Relaxed point defects in CdAl4P4Se (R3m)

Each is one defect in a periodic cell, named by the atoms that it adds and removes. Nearby atoms may have rearranged, and its site needn't be the most stable one. Unless it was free, the lattice is the bulk crystal's, which may come from another functional.

Mn in place of one Al atom (Al27Cd7MnP28Se7, charge +4, atomic moments summing to 2.3 μB), loosely relaxed in r2SCAN:
70
Lattice="-7.8453 -6.7942 0 1.9613 -10.1913 0 0 -2.2647 16.3843" pbc="T T T"
Cd -5.872 -16.972 0.033
Cd -3.903 -13.611 0.005
Cd -1.974 -10.225 0.047
Cd -3.889 -6.81 0
Cd -1.922 -3.409 0.05
P -5.886 -16.974 2.517
P -3.903 -13.602 2.487
P -5.88 -10.177 2.473
P -1.973 -10.217 2.532
P -3.913 -6.797 2.477
P -0.007 -6.813 2.478
P -1.936 -3.406 2.537
Al -5.884 -14.688 3.206
Al -3.963 -11.342 3.21
Al -5.884 -7.908 3.229
Al -1.975 -7.933 3.238
Al 0.044 -4.556 3.202
Al -3.913 -4.54 3.248
Al 0.002 -11.32 3.258
P 0.007 -11.316 5.625
P -1.977 -7.958 5.613
P -5.907 -7.888 5.604
P 0.087 -4.587 5.65
P -3.885 -4.52 5.621
P -5.891 -14.649 5.655
P -3.998 -11.339 5.654
Al -3.877 -15.822 6.418
Mn -5.874 -12.463 6.366
Al -1.95 -12.469 6.422
Al -0.039 -9.058 6.429
Al -3.97 -9.002 6.42
Al -1.982 -5.717 6.423
Al 0.016 -2.218 6.423
P -5.89 -12.45 8.655
P -3.93 -15.858 8.771
P -1.958 -12.442 8.773
P -0.008 -9.067 8.779
P -3.923 -9.044 8.772
P -1.973 -5.654 8.773
P -0.012 -2.257 8.773
Al -5.891 -16.98 9.533
Al -3.886 -13.607 9.496
Al -1.972 -10.184 9.533
Al -5.887 -10.143 9.497
Al -3.928 -6.786 9.535
Al -0.04 -6.813 9.497
Al -1.964 -3.393 9.528
P -5.9 -16.984 11.913
P -3.948 -13.571 11.881
P -5.897 -10.199 11.882
P -1.97 -10.175 11.911
P -3.936 -6.782 11.912
P 0.005 -6.772 11.881
P -1.98 -3.386 11.907
Al -5.898 -14.715 12.625
Al -1.982 -14.705 12.626
Al -3.934 -11.308 12.625
Al -0.02 -11.313 12.644
Al -5.899 -7.923 12.621
Al -1.967 -7.904 12.621
Al -0.02 -4.513 12.63
Se -5.857 -14.737 15.036
Se -1.93 -14.746 15.048
Se -3.898 -11.344 15.034
Se -5.861 -7.958 15.037
Se -1.926 -7.917 15.036
Se 0.015 -4.524 15.045
Se -0.008 -11.361 15.061
Cd -5.872 -12.465 16.377
Cd 0.02 -9.079 16.381

Mn in place of one Al atom (Al27Cd7MnP28Se7, charge +2, atomic moments summing to 3.7 μB), loosely relaxed in r2SCAN:
70
Lattice="-7.8453 -6.7942 0 1.9613 -10.1913 0 0 -2.2647 16.3843" pbc="T T T"
Cd -5.878 -16.969 0.027
Cd -5.879 -10.2 0.023
Cd -1.977 -10.208 0.03
Cd 0.006 -6.795 0.014
Cd -1.941 -3.396 0.03
P -5.877 -16.975 2.516
P -3.906 -13.597 2.47
P -5.882 -10.197 2.51
P -1.964 -10.202 2.519
P -3.921 -6.798 2.483
P -0.002 -6.799 2.503
P -1.951 -3.394 2.519
Al -5.87 -14.692 3.224
Al -3.93 -11.348 3.233
Al -5.877 -7.925 3.242
Al -1.969 -7.93 3.239
Al -3.915 -4.537 3.236
Al 0.009 -11.317 3.253
Al 0.013 -4.542 3.253
P 0.027 -11.283 5.624
P -5.887 -7.936 5.619
P -1.979 -7.941 5.616
P -3.918 -4.519 5.611
P -5.844 -14.677 5.651
P -3.904 -11.381 5.652
P -0.033 -4.552 5.676
Mn -5.904 -12.421 6.331
Al -3.888 -15.856 6.394
Al -1.91 -12.459 6.398
Al -3.942 -9.064 6.41
Al -0.011 -9.019 6.411
Al -2.015 -5.683 6.406
Al -0.004 -2.241 6.404
P -5.893 -12.454 8.684
P -3.928 -15.862 8.761
P -1.946 -12.448 8.765
P -3.924 -9.058 8.775
P -0.003 -9.055 8.774
P -1.989 -5.655 8.772
P -0.017 -2.255 8.769
Al -5.887 -16.979 9.53
Al -3.899 -13.596 9.476
Al -5.896 -10.164 9.495
Al -1.96 -10.191 9.527
Al -3.933 -6.797 9.533
Al -0.034 -6.794 9.494
Al -1.963 -3.397 9.537
P -5.893 -16.984 11.913
P -3.938 -13.578 11.872
P -5.89 -10.204 11.884
P -1.964 -10.184 11.91
P -3.931 -6.794 11.911
P 0.005 -6.779 11.883
P -1.971 -3.393 11.918
Al -5.886 -14.716 12.627
Al -1.974 -14.717 12.626
Al -3.924 -11.322 12.63
Al -5.891 -7.933 12.625
Al -1.958 -7.917 12.629
Al -0.005 -4.524 12.642
Al -0.007 -11.32 12.652
Se -5.878 -14.722 15.036
Se -1.944 -14.729 15.038
Se -3.92 -11.34 15.038
Se -5.874 -7.947 15.034
Se -1.942 -7.917 15.04
Se -0.008 -11.334 15.065
Se 0.015 -4.523 15.053
Cd -3.916 -15.861 16.369
Cd -3.906 -9.068 16.381

Mn in place of one Al atom (Al27Cd7MnP28Se7, atomic moments summing to 3.7 μB), relaxed in r2SCAN:
70
Lattice="-7.8453 -6.7942 0 1.9613 -10.1913 0 0 -2.2647 16.3843" pbc="T T T"
Cd -3.933 -13.566 0.011
Cd -5.899 -10.207 0.038
Cd -1.944 -10.177 -0.001
Cd -7.832 -6.803 -0.001
Cd -3.929 -6.804 0.001
Cd 0.008 -6.762 0.027
Cd -1.97 -3.411 0.002
P -5.886 -16.985 2.493
P -3.923 -13.587 2.501
P -5.887 -10.193 2.52
P -1.961 -10.191 2.493
P -3.927 -6.796 2.493
P -0.002 -6.791 2.514
P -1.963 -3.398 2.494
Al -5.879 -14.723 3.242
Al -3.916 -11.325 3.246
Al 0.003 -11.326 3.236
Al -5.884 -7.924 3.242
Al -1.964 -7.93 3.24
Al -3.919 -4.532 3.235
Al -0.002 -4.529 3.253
P -5.893 -14.719 5.622
P -3.927 -11.322 5.627
P -0.004 -11.32 5.618
P -5.885 -7.924 5.621
P -1.97 -7.922 5.621
P -3.925 -4.527 5.615
P -0.003 -4.529 5.63
Al -3.922 -15.851 6.369
Al -5.884 -12.459 6.389
Al -1.959 -12.456 6.376
Al -3.922 -9.06 6.385
Al -0.006 -9.058 6.38
Al -1.964 -5.659 6.38
Al 0.001 -2.263 6.373
P -3.921 -15.856 8.743
P -0.001 -2.272 8.75
P -5.892 -12.462 8.768
P -1.955 -12.453 8.756
P -3.931 -9.058 8.766
P -0.008 -9.06 8.758
P -1.976 -5.654 8.757
Al -5.88 -16.991 9.493
Al -3.914 -13.595 9.505
Al -5.885 -10.199 9.524
Al -1.964 -10.194 9.52
Al -3.925 -6.793 9.523
Al -0.017 -6.795 9.527
Al -1.956 -3.395 9.524
P -5.863 -16.993 11.866
P -3.882 -13.611 11.877
P -5.89 -10.207 11.91
P -1.976 -10.197 11.907
P -3.934 -6.784 11.907
P -0.046 -6.8 11.893
P -1.94 -3.367 11.911
Mn -5.881 -14.717 12.624
Al -1.986 -7.921 12.649
Al -1.937 -14.709 12.656
Al -3.933 -11.348 12.659
Al 0.006 -11.287 12.661
Al -5.882 -7.929 12.65
Al -0.006 -4.545 12.656
Se -5.879 -14.712 15.047
Se -5.878 -7.912 15.05
Se -1.968 -7.942 15.049
Se -1.953 -14.711 15.054
Se -3.939 -11.343 15.058
Se 0.02 -11.293 15.058
Se 0 -4.539 15.056

Mn in place of one Al atom (Al27Cd7MnP28Se7, charge -2, atomic moments summing to 4.2 μB), relaxed in r2SCAN:
70
Lattice="-7.8453 -6.7942 0 1.9613 -10.1913 0 0 -2.2647 16.3843" pbc="T T T"
Cd -3.943 -13.578 0.023
Cd -5.891 -10.224 0.009
Cd 0.015 -6.792 0.027
P -5.884 -16.978 2.49
P -3.921 -13.587 2.521
P -5.888 -10.184 2.511
P -1.966 -10.191 2.491
P -3.925 -6.793 2.494
P -0.008 -6.793 2.525
P -1.961 -3.393 2.49
Al 0.005 -11.319 3.24
Al -3.915 -4.53 3.248
Al -5.882 -14.72 3.26
Al -3.921 -11.321 3.256
Al -5.883 -7.921 3.25
Al -1.964 -7.931 3.254
Al 0.002 -4.526 3.26
P -5.886 -14.725 5.635
P -3.924 -11.324 5.633
P -0.001 -11.322 5.618
P -5.887 -7.927 5.63
P -1.968 -7.931 5.63
P -3.926 -4.531 5.624
P -0.003 -4.535 5.635
Al -3.919 -15.854 6.4
Al -5.88 -12.459 6.397
Al -1.952 -12.455 6.385
Al -3.922 -9.059 6.397
Al 0.001 -9.06 6.395
Al -1.966 -5.663 6.387
Al -0.001 -2.268 6.384
P -3.93 -15.85 8.769
P -5.888 -12.46 8.764
P -1.952 -12.443 8.751
P -3.924 -9.06 8.768
P 0.006 -9.057 8.765
P -1.978 -5.66 8.752
P 0 -2.278 8.751
Al -5.881 -17.001 9.535
Al -3.907 -13.572 9.53
Al -5.879 -10.196 9.519
Al -1.951 -10.182 9.523
Al -3.929 -6.79 9.521
Al -0.012 -6.782 9.531
Al -1.961 -3.395 9.512
P -5.886 -17.048 11.89
P -3.874 -13.553 11.878
P -5.874 -10.208 11.899
P -1.946 -10.172 11.905
P -3.952 -6.794 11.903
P -0.052 -6.754 11.881
P -1.964 -3.397 11.894
Mn -5.885 -14.723 12.605
Al -1.965 -14.709 12.623
Al -3.893 -11.332 12.617
Al 0.016 -11.329 12.629
Al -5.906 -7.948 12.628
Al -1.963 -7.897 12.624
Al -0.004 -4.532 12.621
Se -1.967 -14.73 15.043
Se -3.94 -11.322 15.039
Se -0.018 -11.32 15.047
Se -5.875 -7.917 15.047
Se -1.957 -7.933 15.042
Se 0.006 -4.519 15.043
Se -5.891 -14.734 15.11
Cd -5.884 -19.241 16.366
Cd -1.979 -12.464 16.368
Cd -3.921 -9.067 16.373
Cd -1.956 -5.666 16.366

Mn in place of one Al atom (Al27Cd7MnP28Se7, charge -1, atomic moments summing to 4.4 μB), relaxed in r2SCAN:
70
Lattice="-7.8453 -6.7942 0 1.9613 -10.1913 0 0 -2.2647 16.3843" pbc="T T T"
Cd -3.943 -13.573 0.013
Cd -5.892 -10.218 0.013
Cd 0.017 -6.787 0.016
P -5.886 -16.982 2.484
P -3.921 -13.591 2.51
P -5.888 -10.186 2.51
P -1.967 -10.192 2.486
P -3.925 -6.794 2.489
P -0.007 -6.798 2.513
P -1.96 -3.397 2.485
Al -5.882 -14.723 3.244
Al -3.921 -11.325 3.242
Al 0.003 -11.323 3.226
Al -5.884 -7.922 3.237
Al -1.964 -7.932 3.241
Al -3.916 -4.532 3.235
Al 0.001 -4.532 3.244
P -5.887 -14.719 5.627
P -3.926 -11.318 5.624
P -0.001 -11.319 5.61
P -5.887 -7.92 5.621
P -1.968 -7.928 5.624
P -3.927 -4.526 5.617
P -0.004 -4.529 5.624
Al -3.921 -15.851 6.394
Al -5.881 -12.456 6.393
Al -1.955 -12.452 6.378
Al -3.924 -9.057 6.392
Al 0.001 -9.059 6.392
Al -1.965 -5.662 6.382
Al 0.001 -2.265 6.378
P -1.951 -12.445 8.748
P 0.002 -2.278 8.748
P -3.929 -15.848 8.766
P -5.886 -12.462 8.765
P -3.926 -9.058 8.768
P 0.002 -9.055 8.764
P -1.977 -5.657 8.75
Al -5.882 -17.006 9.54
Al -3.902 -13.578 9.543
Al -5.881 -10.202 9.534
Al -1.953 -10.187 9.533
Al -3.929 -6.791 9.534
Al -0.014 -6.786 9.541
Al -1.958 -3.397 9.528
P -5.888 -17.048 11.888
P -3.868 -13.556 11.891
P -5.872 -10.211 11.912
P -1.948 -10.17 11.911
P -3.951 -6.795 11.91
P -0.055 -6.762 11.89
P -1.961 -3.398 11.906
Mn -5.882 -14.724 12.622
Al -1.961 -14.71 12.639
Al -3.89 -11.333 12.638
Al 0.013 -11.329 12.639
Al -5.906 -7.946 12.639
Al -1.967 -7.899 12.639
Al -0.003 -4.537 12.638
Se -1.963 -14.727 15.048
Se -3.938 -11.323 15.047
Se -0.015 -11.318 15.048
Se -5.878 -7.915 15.048
Se -1.961 -7.935 15.048
Se 0.005 -4.521 15.048
Se -5.889 -14.722 15.115
Cd -5.884 -19.239 16.362
Cd -1.973 -12.458 16.365
Cd -3.924 -9.063 16.37
Cd -1.957 -5.666 16.364

Mn in place of one Al atom (Al27Cd7MnP28Se7, charge +1, atomic moments summing to 3.1 μB), relaxed in r2SCAN:
70
Lattice="-7.8453 -6.7942 0 1.9613 -10.1913 0 0 -2.2647 16.3843" pbc="T T T"
Cd -3.913 -13.594 0.04
Cd -5.878 -10.192 0.042
Cd -1.946 -10.16 0.01
Cd -7.832 -6.831 0.013
Cd -3.927 -6.793 0.002
Cd 0.006 -6.799 0.038
Cd -1.995 -3.399 0.002
P -5.885 -16.99 2.499
P -3.928 -13.583 2.519
P -5.888 -10.195 2.519
P -1.963 -10.184 2.496
P -3.928 -6.791 2.493
P -0.004 -6.798 2.516
P -1.968 -3.396 2.49
Al -5.883 -14.729 3.25
Al -0.002 -11.326 3.237
Al -5.882 -7.926 3.248
Al -3.917 -4.532 3.247
Al -0.008 -4.531 3.245
Al -3.914 -11.317 3.254
Al -1.969 -7.927 3.251
P -5.887 -14.719 5.628
P -3.922 -11.322 5.631
P -0.001 -11.318 5.616
P -5.889 -7.928 5.627
P -1.968 -7.921 5.631
P -3.933 -4.528 5.63
P -0.004 -4.526 5.622
Al -3.924 -15.859 6.38
Al -5.883 -12.452 6.372
Al -1.954 -12.456 6.372
Al -3.923 -9.059 6.382
Al -0.002 -9.059 6.373
Al -1.96 -5.658 6.374
Al -0.004 -2.265 6.373
P -3.92 -15.853 8.764
P -1.958 -12.457 8.758
P -5.886 -12.447 8.754
P -3.922 -9.055 8.766
P -0.011 -9.064 8.753
P -1.964 -5.662 8.763
P -0.006 -2.27 8.756
Al -5.886 -16.986 9.486
Al -3.925 -13.586 9.493
Al -5.883 -10.184 9.509
Al -1.966 -10.198 9.515
Al -3.917 -6.795 9.524
Al 0.011 -6.803 9.487
Al -1.958 -3.4 9.518
P -5.903 -16.987 11.863
P -3.925 -13.575 11.87
P -5.897 -10.179 11.901
P -1.969 -10.198 11.906
P -3.919 -6.788 11.916
P 0.015 -6.813 11.87
P -1.947 -3.392 11.911
Al -3.942 -11.312 12.65
Al -5.889 -7.905 12.649
Mn -5.868 -14.732 12.658
Al -1.966 -14.713 12.654
Al -0.009 -11.314 12.664
Al -1.961 -7.941 12.657
Al 0.015 -4.531 12.662
Se -5.877 -14.718 15.017
Se -1.99 -14.694 15.045
Se -3.937 -11.334 15.041
Se -5.898 -7.911 15.043
Se -1.939 -7.936 15.046
Se 0.032 -11.31 15.053
Se 0.004 -4.569 15.051

One Se vacancy (Al28Cd7P28Se6), relaxed in r2SCAN:
69
Lattice="7.8453 6.7942 0 -9.8066 3.3971 0 -9.8066 1.1324 16.3843" pbc="T T T"
Cd -5.884 3.394 0.007
Cd -4.044 6.763 0.001
Cd 3.962 6.914 0.002
Cd -1.873 10.099 0.002
P -1.946 3.405 2.4
P 1.945 3.41 2.403
P -0.005 6.777 2.4
P -9.806 3.401 2.498
P -5.887 3.397 2.499
P -3.924 6.791 2.497
P 3.916 6.798 2.498
Al -3.898 2.28 3.202
Al 0 2.293 3.214
Al -1.941 5.647 3.213
Al -5.908 5.678 3.2
Al 1.935 5.654 3.213
Al -0.005 9.031 3.202
Al -3.925 9.06 3.232
P -7.844 2.252 5.612
P -3.914 2.273 5.611
P -9.806 5.664 5.62
P -5.895 5.666 5.612
P -1.959 5.661 5.619
P 1.96 5.662 5.619
P -3.924 9.058 5.633
Al -11.767 4.533 6.384
Al -7.848 4.522 6.375
Al -3.924 4.535 6.377
Al 0 4.531 6.388
Al -5.889 7.925 6.388
Al -1.961 7.923 6.387
Al 1.968 7.928 6.377
P -5.881 1.133 8.782
P -11.772 4.526 8.788
P -7.842 4.523 8.782
P -3.923 4.534 8.788
P -9.807 7.931 8.79
P -5.884 7.922 8.793
P -1.964 7.925 8.793
Al -9.806 3.4 9.541
Al -11.766 6.792 9.541
Al -7.849 6.789 9.541
Al -5.878 3.393 9.559
Al -3.923 6.794 9.572
Al 0.002 6.802 9.56
Al -5.891 10.187 9.561
P -13.736 3.385 11.959
P -9.805 3.382 11.959
P -5.872 3.396 11.958
P -11.783 6.8 11.961
P -7.835 6.8 11.959
P -3.923 6.794 11.976
P -9.811 10.201 11.958
Al -9.808 5.661 12.522
Al -7.828 2.27 12.736
Al -13.734 5.642 12.736
Al -5.879 5.653 12.74
Al -11.764 9.068 12.739
Al -7.859 9.069 12.736
Al -3.932 9.058 12.74
Se -11.667 2.373 15.127
Se -7.835 2.423 15.124
Se -13.598 5.572 15.124
Se -6.026 5.694 15.127
Se -11.725 8.918 15.127
Se -7.987 8.985 15.124
Cd -11.256 4.803 16.234
Cd -8.337 4.834 16.236
Cd -9.824 7.346 16.235
